Relaxed structures from a DFT study of a free-standing (-101) film of 8 cation layers cut from monoclinic (P21/c) HfO2; 2×1 cell, bare

They can include metastable forms, forms that only their symmetry keeps from distorting, and reference structures, such as a clean host or a free molecule. Many lattices were held, and may come from another functional. Learned potentials proposed many of the starting structures, and made any amorphous part.

A film (32 Hf and 64 O atoms), relaxed in r2SCAN+rVV10:
96
Lattice="10.3658 0 0 0 6.6928 0 0 0 29.7" pbc="T T F"
O 2.491 4.591 7.011
O 7.675 4.591 7.011
O 1.395 0.88 7.881
O 6.578 0.88 7.881
Hf 2.441 2.828 7.988
Hf 7.625 2.828 7.989
O 3.827 1.241 8.126
O 9.01 1.241 8.126
Hf 2.691 6.091 8.326
Hf 7.874 6.091 8.326
O 0.689 3.093 8.923
O 5.872 3.093 8.923
O 3.235 3.979 9.356
O 8.418 3.978 9.356
Hf 0.169 1.095 9.572
Hf 5.352 1.095 9.572
O 1.234 5.823 9.774
O 6.417 5.823 9.774
O 3.958 6.242 10.059
O 9.141 6.242 10.059
Hf 4.998 4.306 10.315
Hf 10.18 4.306 10.315
O 1.878 1.318 10.862
O 7.061 1.318 10.862
O 4.516 2.335 11.002
O 9.699 2.334 11.002
Hf 2.406 6.079 11.642
Hf 7.588 6.079 11.642
O 1.372 4.109 11.78
O 6.555 4.109 11.78
Hf 2.834 2.582 12.147
Hf 8.017 2.582 12.147
O 3.857 4.572 12.104
O 9.04 4.572 12.104
O 3.383 0.644 12.884
O 8.566 0.644 12.884
O 0.803 6.285 12.888
O 5.986 6.285 12.888
Hf 0.241 4.325 13.617
Hf 5.423 4.325 13.617
O 1.286 2.366 13.719
O 6.469 2.366 13.719
O 3.968 2.822 14.018
O 9.151 2.822 14.018
Hf 5.006 0.877 14.14
Hf 10.189 0.877 14.14
O 4.439 5.619 14.84
O 9.622 5.619 14.84
O 1.847 4.548 14.86
O 7.03 4.548 14.86
Hf 2.415 2.598 15.56
Hf 7.598 2.598 15.56
O 1.377 0.653 15.681
O 6.56 0.653 15.681
O 3.877 1.108 15.981
O 9.06 1.108 15.981
Hf 2.832 5.843 16.082
Hf 8.015 5.843 16.082
O 0.792 2.831 16.814
O 5.975 2.831 16.814
O 3.396 3.882 16.811
O 8.579 3.882 16.811
Hf 0.244 0.893 17.552
Hf 5.427 0.893 17.552
O 1.267 5.596 17.596
O 6.45 5.596 17.596
O 3.965 6.058 17.919
O 9.148 6.058 17.919
Hf 4.998 4.088 18.057
Hf 10.181 4.088 18.057
O 1.925 1.141 18.699
O 7.108 1.141 18.698
O 4.471 2.158 18.838
O 9.654 2.158 18.838
Hf 2.408 5.863 19.385
Hf 7.591 5.863 19.385
O 1.369 3.925 19.64
O 6.551 3.925 19.64
O 3.827 4.345 19.927
O 9.01 4.345 19.927
Hf 2.762 2.381 20.128
Hf 7.945 2.381 20.128
O 0.646 6.187 20.344
O 5.829 6.187 20.344
O 3.284 0.382 20.774
O 8.467 0.382 20.774
Hf 0.103 4.078 21.374
Hf 5.286 4.078 21.374
O 1.239 2.236 21.577
O 6.422 2.236 21.577
Hf 5.036 0.648 21.711
Hf 10.219 0.648 21.711
O 3.99 2.595 21.818
O 9.173 2.595 21.818
O 5.085 5.578 22.689
O 10.267 5.578 22.689
